Relaxed crystal structures

CaFe4O6 (Cmcm), relaxed in r2SCAN+U:
{"group": "Cmcm", "cell": {"a": 3.044, "b": 10.191, "c": 15.071}, "sites": [["Ca", "4c", 0, 0.1683, 0.25], ["Fe", "8f", 0, 0.0858, 0.6336], ["Fe", "8f", 0, 0.3602, 0.5424], ["O", "4a", 0, 0, 0], ["O", "4c", 0, 0.8367, 0.25], ["O", "8f", 0, 0.2912, 0.0866], ["O", "8f", 0, 0.4547, 0.6568]]}

BeFe2O4 (Fd-3m), relaxed in PBE+U:
{"group": "Fd-3m", "origin": 2, "cell": {"a": 8.13}, "sites": [["Be", "8a", 0.125, 0.125, 0.125], ["Fe", "16d", 0.5, 0.5, 0.5], ["O", "32e", 0.2486, 0.2486, 0.2486]]}

FeO (Fddd), relaxed in r2SCAN+U:
{"group": "Fddd", "origin": 1, "cell": {"a": 9.996, "b": 10.369, "c": 4.771}, "sites": [["Fe", "16e", 0.1509, 0, 0], ["O", "16f", 0, 0.1347, 0]]}
